Relaxed structures from a DFT study of interstitial H in amorphous InGaZnO4 (cooled at 270 K/ps)

They can include metastable forms and reference structures, such as a clean host or a free molecule. Learned potentials proposed many of the starting structures, and made any amorphous part.

A periodic cell (24 Ga, 1 H, 24 In, 96 O and 24 Zn atoms, charge -1), relaxed in HSE06:
169
Lattice="12.8664 0 0 0 12.8664 0 0 0 12.8664" pbc="T T T"
Zn 2.401 5.544 0.056
O 4.075 6.389 0.074
O 11.185 11.657 0.158
H 4.927 0.429 0.328
O 6.746 6.822 0.354
O 9.713 6.618 0.539
Zn 9.642 10.573 0.707
O 11.652 4.311 0.813
Zn 8.784 2.936 1.031
Ga 3.111 9.354 1.012
Zn 8.145 7.967 1.089
Zn 10.663 0.427 1.156
O 8.204 11.704 1.183
Ga 0.18 3.275 1.439
In 0.012 10.216 1.404
O 3.911 10.961 1.389
O 12.386 1.45 1.468
O 5.261 3.8 1.484
O 1.903 4.233 1.52
O 2.162 1.044 1.617
O 7.605 1.494 1.606
Zn 3.879 12.808 1.63
In 3.444 2.774 1.664
Ga 10.59 5.523 1.734
Zn 5.067 6.564 1.811
O 1.592 8.92 1.988
O 4.337 8.456 2.107
O 10.924 9.858 2.177
O 9.174 4.405 2.313
Zn 6.105 2.209 2.473
O 4.479 1.298 2.866
O 11.301 6.719 2.902
Zn 7.937 12.645 2.862
O 10.155 0.091 3.014
O 8.275 8.414 2.971
O 3.663 6.004 3.135
In 4.983 10.264 3.096
O 0.303 11.633 3.066
In 0.689 0.912 3.215
Ga 2.114 4.828 3.338
O 6.563 6.227 3.316
O 0.421 3.272 3.387
Zn 11.229 11.434 3.427
Ga 7.819 4.824 3.48
In 2.635 7.882 3.627
In 10.251 8.516 3.597
O 6.218 11.798 3.556
O 6.599 3.476 3.828
O 1.154 6.295 3.806
O 3.309 3.506 3.892
Zn 4.938 4.753 4.039
Ga 6.988 7.844 4.187
O 3.206 10.145 4.309
Ga 12.31 6.668 4.498
Zn 1.733 11.293 4.456
O 5.69 9.018 4.627
O 2.128 0.441 4.745
O 8.056 0.692 4.664
In 10.091 1.152 4.848
Zn 3.713 1.713 4.778
O 12.236 1.115 4.891
O 10.678 10.29 4.895
O 10.553 3.147 5.149
Ga 12.442 3.244 5.077
O 0.038 8.432 5.055
O 8.355 4.978 5.205
O 10.533 7.307 5.246
Zn 7.113 2.332 5.274
O 12.357 5.114 5.606
In 6.38 12.227 5.578
O 5.506 1.265 5.725
O 3.035 7.783 5.679
O 5.516 5.019 5.92
O 7.61 7.53 5.924
Ga 12.089 9.87 6.088
O 7.766 10.832 6.137
O 0.551 11.29 6.148
In 4.16 9.454 6.161
Zn 9.563 11.267 6.254
In 0.81 0.611 6.437
O 0.869 2.727 6.381
Ga 9.484 4.04 6.431
Ga 7.118 5.808 6.482
Zn 1.356 7.882 6.489
O 8.214 2.739 6.848
Ga 9.626 7.212 6.777
O 4.78 11.426 6.849
O 9.872 0.352 6.86
O 3.586 2.568 6.866
Ga 4.512 4.217 7.183
Ga 12.329 5.34 7.425
In 7.388 9.304 7.393
O 8.791 5.644 7.451
O 11.004 10.79 7.477
O 0.178 9.18 7.602
O 5.467 8.806 7.735
In 5.244 1.462 7.787
Ga 1.991 3.25 7.793
O 10.814 3.996 7.83
O 0.779 6.641 7.845
O 9.265 8.644 7.791
Ga 8.61 1.281 7.893
O 2.975 4.849 7.874
O 2.81 9.9 7.905
O 7.068 0.294 8.025
O 11.066 6.646 7.999
Ga 1.136 10.748 7.995
O 1.97 12.489 8.084
O 12.434 1.158 8.288
O 6.258 6.1 8.253
Zn 11.168 12.558 8.258
O 5.621 3.416 8.463
Ga 3.78 11.598 8.458
O 0.411 4.192 8.588
Ga 11.957 2.885 8.81
Ga 5.35 7.519 8.982
In 12.29 7.938 9.094
Zn 9.865 10.139 9.054
O 4.548 0.267 9.235
In 2.05 5.938 9.343
Ga 6.566 4.687 9.392
In 9.774 5.595 9.412
O 7.864 10.196 9.381
O 2.133 2.365 9.46
O 3.653 7.246 9.536
O 9.202 1.517 9.608
Zn 7.045 11.945 9.554
Zn 1.308 0.598 9.694
O 8.264 4.238 9.738
O 0.93 10.622 9.916
In 2.754 9.054 9.951
O 10.575 11.912 10.016
O 11.072 9.153 10.245
O 3.791 10.808 10.209
O 1.105 7.71 10.318
O 11.456 3.074 10.564
O 5.988 8.049 10.646
O 11.435 6.145 10.693
O 8.791 6.978 10.729
Zn 7.794 8.824 10.83
In 10.765 1.018 10.927
Zn 8.235 2.68 10.863
O 12.713 0.311 11.043
O 1.886 4.801 11.048
O 5.707 5.141 10.961
Ga 2.301 2.981 11.19
In 12.112 10.957 11.216
In 4.725 0.563 11.312
O 6.46 12.127 11.327
O 2.574 0.417 11.395
Zn 2.349 11.319 11.418
O 6.486 1.903 11.469
In 12.533 4.649 11.686
In 10.522 7.828 11.844
Ga 5.464 6.784 11.859
O 3.799 2.753 12.218
Zn 8.248 5.796 12.24
Ga 0.918 7.946 12.19
O 2.522 8.949 12.182
O 0.824 2.819 12.401
In 5.776 3.626 12.399
O 7.963 3.936 12.476
O 12.303 8.98 12.55
O 8.884 9.111 12.507
O 9.538 1.349 12.601
In 7.559 0.269 12.731
In 0.909 0.634 12.822
O 1.031 11.362 12.83
O 0.63 6.305 12.851

A periodic cell (24 Ga, 1 H, 24 In, 96 O and 24 Zn atoms, charge -1), relaxed in r2SCAN:
169
Lattice="12.8664 0 0 0 12.8664 0 0 0 12.8664" pbc="T T T"
Zn 2.296 5.627 0.099
O 3.927 6.545 0.121
In 6.309 10.396 0.052
O 6.594 6.818 0.281
O 9.646 6.662 0.539
Zn 9.598 10.702 0.636
O 11.637 4.322 0.817
Zn 7.967 8.01 1.019
O 5 1.116 1.091
Zn 8.933 3.074 1.058
Ga 3.201 9.11 1.051
O 7.931 11.693 1.077
Zn 3.636 12.581 1.097
Zn 10.652 0.573 1.183
O 4.121 10.782 1.241
In 3.473 2.699 1.417
Ga 0.181 3.267 1.403
O 5.188 3.956 1.407
O 12.41 1.447 1.504
O 1.913 4.189 1.464
In 0.106 10.062 1.497
O 2.228 0.98 1.706
O 7.807 1.605 1.745
Ga 10.6 5.612 1.713
Zn 5.09 6.41 1.763
O 1.673 8.84 2.103
O 10.903 9.985 2.068
Zn 6.095 2.259 2.256
O 4.349 8.326 2.283
O 9.23 4.478 2.375
O 11.367 6.815 2.852
O 8.242 8.448 2.912
Zn 7.889 12.706 2.86
O 10.069 0.073 2.977
In 4.98 10.28 3.146
O 0.337 11.618 3.087
O 3.655 5.808 3.17
In 0.738 0.916 3.252
Ga 2.094 4.646 3.323
O 6.553 6.215 3.307
O 0.466 3.289 3.403
Zn 11.261 11.492 3.394
Ga 7.786 4.81 3.459
In 10.235 8.569 3.514
O 6.132 11.942 3.513
O 3.382 3.203 3.702
O 6.537 3.409 3.714
In 2.663 7.706 3.675
O 1.151 6.157 3.823
Zn 4.921 4.618 4.041
Ga 6.984 7.85 4.152
O 3.235 10.213 4.334
Ga 12.31 6.669 4.502
Zn 1.722 11.275 4.528
O 8.013 0.729 4.686
O 5.747 9.074 4.666
O 2.157 0.45 4.795
O 10.717 10.297 4.825
O 12.219 1.126 4.873
In 10.06 1.156 4.853
Zn 3.54 1.833 5.114
Ga 12.433 3.261 5.101
O 0.068 8.405 5.061
O 10.538 3.151 5.178
O 8.233 4.849 5.214
O 10.482 7.339 5.19
Zn 7.075 2.399 5.276
O 12.302 5.117 5.628
In 6.396 12.28 5.563
O 5.442 1.327 5.713
O 3.056 7.729 5.709
O 5.468 4.9 5.924
O 7.59 7.503 5.892
O 7.777 10.815 6.025
In 4.147 9.468 6.144
Ga 12.103 9.857 6.079
Zn 9.562 11.243 6.195
O 0.518 11.306 6.157
O 0.922 2.745 6.352
In 0.782 0.608 6.456
Ga 9.445 4.03 6.464
Ga 7.056 5.793 6.468
Zn 1.379 7.884 6.536
Ga 9.581 7.25 6.738
O 9.856 0.326 6.85
O 8.183 2.71 6.878
O 4.925 11.448 6.868
O 3.547 2.596 6.978
Ga 4.493 4.272 7.319
O 8.757 5.658 7.413
In 7.318 9.362 7.365
O 10.953 10.72 7.426
Ga 12.333 5.325 7.461
O 0.197 9.18 7.604
O 5.418 8.763 7.709
O 2.857 9.993 7.748
In 5.25 1.448 7.82
Ga 8.622 1.262 7.935
Ga 1.919 3.26 7.904
O 10.752 4.005 7.877
O 0.806 6.596 7.851
O 11.057 6.677 7.935
O 9.15 8.602 7.865
O 2.036 12.532 8.03
O 7.063 0.306 8.089
O 2.953 4.838 8.065
Ga 1.201 10.699 8.052
O 6.153 6.063 8.208
Zn 11.176 12.501 8.194
O 12.389 1.154 8.272
Ga 3.794 11.55 8.385
O 5.591 3.386 8.556
O 0.336 4.105 8.625
Ga 11.828 2.855 8.888
Ga 5.309 7.548 9.016
Zn 9.816 10.156 9.038
In 12.277 7.938 9.092
O 4.633 0.173 9.297
Ga 6.557 4.705 9.401
In 9.747 5.658 9.369
In 2.152 6.191 9.441
O 7.787 10.307 9.368
O 2.096 2.212 9.516
Zn 1.103 0.47 9.569
O 9.297 1.562 9.611
Zn 6.789 11.951 9.614
O 8.263 4.272 9.725
O 0.883 10.95 9.895
O 10.597 11.887 9.933
O 3.918 7.019 10.034
H 3.885 9.72 9.953
O 3.938 10.672 10.112
O 11.035 9.178 10.236
O 1.054 7.768 10.286
O 6.085 8.125 10.612
O 11.409 3.069 10.66
O 11.392 6.184 10.659
O 8.785 7.022 10.712
Zn 7.87 8.813 10.719
Zn 8.451 2.788 10.908
In 10.741 0.872 11.022
O 5.764 5.189 10.987
O 12.764 0.38 11.057
Ga 2.211 3.074 11.123
O 1.783 4.856 11.057
In 12.083 10.941 11.239
In 4.689 0.776 11.327
O 6.555 1.938 11.432
Zn 2.335 10.891 11.364
O 6.328 12.145 11.548
In 12.48 4.707 11.659
Ga 5.18 6.876 11.685
In 10.52 7.85 11.865
O 3.816 2.724 11.979
O 2.928 12.755 12.007
Ga 0.937 8.008 12.08
Zn 8.11 5.891 12.193
O 2.464 9.081 12.265
O 0.888 2.729 12.431
In 5.846 3.689 12.369
O 8.002 3.999 12.503
O 8.867 9.187 12.489
O 9.506 1.566 12.599
O 12.275 9 12.56
O 10.821 12 12.721
In 0.947 0.562 12.836
In 7.541 0.56 12.796
O 0.779 11.324 12.845
O 0.544 6.393 12.852

A periodic cell (24 Ga, 1 H, 24 In, 96 O and 24 Zn atoms, charge -1), relaxed in HSE06:
169
Lattice="12.8664 0 0 0 12.8664 0 0 0 12.8664" pbc="T T T"
Zn 2.299 5.612 0.092
O 3.944 6.501 0.098
In 6.314 10.405 0.065
O 6.602 6.826 0.271
O 9.662 6.646 0.525
Zn 9.606 10.688 0.631
O 11.658 4.325 0.815
Zn 7.994 7.99 1.025
O 4.98 1.127 1.112
Zn 8.915 3.077 1.051
Ga 3.161 9.151 1.084
O 7.949 11.707 1.056
Zn 3.63 12.594 1.103
Zn 10.657 0.554 1.186
O 4.082 10.792 1.287
In 3.468 2.689 1.405
Ga 0.189 3.252 1.395
O 5.182 3.932 1.383
O 12.41 1.442 1.5
O 1.917 4.173 1.465
In 0.092 10.07 1.492
O 2.211 0.99 1.71
O 7.801 1.603 1.731
Ga 10.606 5.604 1.709
Zn 5.087 6.426 1.748
O 1.648 8.869 2.144
O 10.912 9.97 2.084
Zn 6.098 2.276 2.246
O 4.309 8.326 2.283
O 9.226 4.482 2.372
O 11.367 6.803 2.851
O 8.263 8.433 2.92
Zn 7.9 12.705 2.853
O 10.076 0.072 2.993
O 0.329 11.628 3.08
O 3.654 5.798 3.159
In 4.974 10.278 3.151
In 0.723 0.918 3.25
Ga 2.097 4.629 3.316
O 6.563 6.218 3.302
O 0.463 3.28 3.402
Zn 11.26 11.479 3.407
Ga 7.79 4.814 3.469
In 10.247 8.555 3.522
O 6.156 11.915 3.509
O 3.385 3.205 3.702
O 6.542 3.417 3.714
In 2.662 7.671 3.658
O 1.157 6.14 3.828
Zn 4.923 4.62 4.042
Ga 6.99 7.849 4.15
O 3.281 10.3 4.367
Ga 12.307 6.653 4.498
Zn 1.721 11.293 4.519
O 8.016 0.729 4.684
O 5.75 9.073 4.65
O 2.132 0.47 4.793
O 10.709 10.28 4.835
O 12.207 1.123 4.872
In 10.053 1.159 4.861
Zn 3.525 1.837 5.123
Ga 12.434 3.253 5.102
O 0.033 8.384 5.083
O 10.539 3.143 5.192
O 8.228 4.84 5.224
O 10.464 7.303 5.172
Zn 7.076 2.391 5.273
In 6.378 12.273 5.539
O 12.306 5.11 5.629
O 5.451 1.317 5.736
O 3.042 7.783 5.675
O 5.458 4.922 5.93
O 7.585 7.499 5.887
In 4.152 9.495 6.144
Ga 12.103 9.864 6.088
O 7.755 10.849 6.087
O 0.511 11.303 6.143
Zn 9.557 11.231 6.196
In 0.761 0.6 6.448
O 0.916 2.728 6.352
Ga 9.443 4.027 6.471
Ga 7.056 5.798 6.467
Zn 1.371 7.885 6.525
Ga 9.584 7.244 6.728
O 9.834 0.323 6.849
O 8.188 2.705 6.881
O 4.933 11.47 6.881
O 3.551 2.604 6.976
Ga 4.486 4.269 7.312
O 8.764 5.664 7.408
In 7.32 9.355 7.371
O 10.957 10.731 7.428
Ga 12.334 5.337 7.456
O 0.201 9.19 7.61
O 5.424 8.761 7.699
O 2.867 10.022 7.744
In 5.265 1.458 7.83
O 9.16 8.616 7.821
Ga 8.625 1.271 7.947
Ga 1.914 3.26 7.892
O 10.747 4.018 7.884
O 0.812 6.602 7.852
O 11.063 6.686 7.942
O 1.989 12.529 8.024
O 2.948 4.835 8.058
Ga 1.205 10.699 8.064
O 7.064 0.347 8.193
O 6.174 6.075 8.21
Zn 11.149 12.514 8.204
O 12.368 1.164 8.267
Ga 3.787 11.585 8.378
O 5.602 3.402 8.536
O 0.33 4.111 8.598
Ga 11.827 2.869 8.887
Ga 5.303 7.546 9.005
Zn 9.84 10.138 9.034
In 12.294 7.942 9.087
O 4.532 0.245 9.28
Ga 6.566 4.711 9.391
In 9.752 5.664 9.361
In 2.149 6.175 9.44
O 7.818 10.274 9.378
O 2.066 2.23 9.507
Zn 1.081 0.499 9.556
O 9.341 1.582 9.605
O 8.27 4.285 9.727
Zn 6.883 11.934 9.654
H 3.934 9.759 9.941
O 0.88 10.923 9.908
O 3.92 6.989 10.011
O 10.602 11.893 9.95
O 3.946 10.707 10.102
O 11.052 9.165 10.234
O 1.05 7.739 10.291
O 6.067 8.119 10.604
O 11.449 3.071 10.666
O 11.38 6.173 10.665
O 8.793 7.014 10.705
Zn 7.86 8.788 10.736
Zn 8.449 2.786 10.897
In 10.758 0.879 11.025
O 1.762 4.84 11.049
O 5.782 5.178 10.982
O 12.768 0.376 11.066
Ga 2.204 3.064 11.12
In 12.088 10.945 11.239
In 4.685 0.764 11.307
O 6.549 1.928 11.441
Zn 2.339 10.885 11.359
O 6.333 12.156 11.544
In 12.479 4.719 11.663
Ga 5.185 6.861 11.673
In 10.523 7.842 11.854
O 3.816 2.711 11.957
O 2.938 12.75 12.018
Ga 0.93 8.009 12.078
Zn 8.109 5.881 12.188
O 2.451 9.078 12.291
O 0.909 2.707 12.442
In 5.834 3.676 12.353
O 7.988 3.989 12.495
O 8.884 9.167 12.491
O 9.508 1.548 12.59
O 12.271 8.995 12.559
O 10.838 11.982 12.729
In 0.954 0.551 12.84
In 7.546 0.564 12.791
O 0.558 6.393 12.845
O 0.774 11.323 12.852

A periodic cell (24 Ga, 24 In, 96 O and 24 Zn atoms), relaxed in r2SCAN:
168
Lattice="12.8664 0 0 0 12.8664 0 0 0 12.8664" pbc="T T T"
In 6.46 10.534 0.025
Zn 2.226 5.62 0.127
O 0.636 11.322 0.081
O 3.768 6.806 0.164
O 6.503 6.758 0.293
O 9.625 6.721 0.535
Zn 9.532 10.655 0.671
O 11.623 4.304 0.794
Ga 3.329 8.703 0.87
Zn 8.947 3.077 1.039
O 4.58 10.617 0.959
Zn 3.822 12.469 0.961
O 5.04 1.121 1.124
Zn 7.928 7.812 1.113
O 7.875 11.723 1.101
Zn 10.67 0.504 1.151
O 5.088 4.007 1.32
In 3.446 2.622 1.408
Ga 0.155 3.217 1.392
O 1.9 4.161 1.442
O 12.426 1.389 1.479
In 0.154 9.964 1.524
O 2.298 0.829 1.673
O 7.798 1.634 1.738
Ga 10.602 5.61 1.692
Zn 5.103 6.257 1.769
O 1.773 8.688 1.959
O 10.869 9.918 2.018
Zn 6.079 2.283 2.257
O 4.471 8.301 2.279
O 9.212 4.51 2.357
O 11.391 6.816 2.801
O 10.04 0.025 2.95
O 8.201 8.46 2.916
Zn 7.845 12.737 2.853
O 3.645 5.803 3.143
In 4.961 10.239 3.114
O 0.311 11.524 3.092
In 0.738 0.827 3.198
Ga 2.066 4.622 3.303
O 6.58 6.212 3.294
O 0.436 3.272 3.373
Zn 11.231 11.439 3.351
Ga 7.791 4.805 3.491
In 10.214 8.531 3.502
O 6.076 11.924 3.468
O 3.359 3.194 3.673
O 6.485 3.443 3.684
In 2.678 7.706 3.664
O 1.157 6.141 3.833
Zn 4.878 4.609 4.072
Ga 6.936 7.848 4.151
O 3.181 10.138 4.223
Ga 12.293 6.626 4.475
Zn 1.716 11.248 4.53
O 7.974 0.736 4.654
O 5.725 9.084 4.687
O 2.133 0.43 4.767
O 12.186 1.098 4.811
O 10.675 10.249 4.795
In 10.032 1.091 4.852
O 0.013 8.372 5.042
Zn 3.505 1.819 5.098
Ga 12.382 3.215 5.069
O 10.428 7.222 5.121
Zn 7.082 2.426 5.244
O 10.48 3.088 5.224
O 8.126 4.729 5.274
In 6.343 12.293 5.517
O 12.263 5.075 5.599
O 5.438 1.378 5.664
O 3.042 7.756 5.705
O 5.387 5.049 5.936
O 7.584 7.483 5.867
Ga 12.091 9.86 6.044
O 7.717 10.827 6.026
In 4.102 9.516 6.137
O 0.487 11.285 6.081
Zn 9.521 11.169 6.181
O 0.858 2.713 6.334
In 0.717 0.579 6.412
Ga 9.359 3.936 6.518
Ga 7 5.827 6.528
Zn 1.35 7.864 6.496
Ga 9.58 7.199 6.702
O 4.774 11.543 6.692
O 9.765 0.254 6.848
O 8.094 2.606 6.949
O 3.507 2.679 6.898
Ga 4.39 4.333 7.266
In 7.332 9.285 7.292
Ga 12.304 5.316 7.425
O 8.708 5.641 7.417
O 10.943 10.692 7.398
O 0.202 9.193 7.573
O 5.4 8.874 7.711
In 5.335 1.589 7.758
O 0.762 6.601 7.818
O 9.194 8.602 7.78
O 2.874 10.058 7.779
Ga 1.861 3.256 7.863
O 10.662 3.99 7.914
O 11.026 6.65 7.92
Ga 8.513 1.108 7.981
O 1.871 12.52 8.004
O 2.866 4.853 8.057
Ga 1.199 10.683 8.086
O 6.92 0.199 8.201
O 12.308 1.151 8.238
Zn 11.144 12.476 8.154
O 6.184 6.29 8.294
Ga 3.784 11.695 8.293
O 5.565 3.546 8.491
O 0.268 4.112 8.597
Ga 11.778 2.838 8.871
In 12.245 7.959 9.02
Zn 9.807 10.139 9.04
O 4.22 0.574 9.081
Ga 5.202 7.774 9.095
In 9.723 5.609 9.342
Ga 6.466 4.854 9.407
In 2.103 6.181 9.435
O 7.78 10.182 9.355
Zn 1.03 0.519 9.529
O 1.953 2.258 9.49
O 9.265 1.53 9.607
Zn 6.412 11.547 9.577
O 8.156 4.366 9.808
O 4.45 11.021 9.918
O 10.658 11.823 9.904
O 1.009 10.813 9.959
O 3.888 6.992 10.054
O 0.996 7.743 10.243
O 10.985 9.107 10.262
O 11.364 6.059 10.634
O 11.402 2.998 10.657
Zn 7.839 8.713 10.653
Zn 8.389 2.773 10.834
O 8.804 7.034 10.776
O 5.956 8.264 10.768
In 10.713 0.81 11.008
O 5.681 5.197 11.045
Zn 2.749 10.741 11.013
O 12.762 0.315 11.053
In 4.659 0.654 11.093
Ga 2.213 3.046 11.106
O 1.814 4.841 11.085
O 6.516 1.884 11.34
In 12.162 10.93 11.269
In 12.492 4.614 11.63
O 6.375 12.128 11.564
Ga 5.084 6.874 11.688
In 10.656 7.687 11.826
O 3.796 2.591 11.935
Ga 0.961 8.045 12.024
O 3.007 12.574 11.988
Zn 8.021 5.831 12.14
O 2.488 9.147 12.178
In 5.782 3.581 12.316
O 0.898 2.674 12.426
O 7.939 3.951 12.498
O 9.513 1.556 12.605
O 12.268 8.961 12.55
O 8.175 9.336 12.647
O 10.683 11.937 12.661
In 1.027 0.474 12.802
In 7.533 0.623 12.775
O 0.5 6.42 12.78
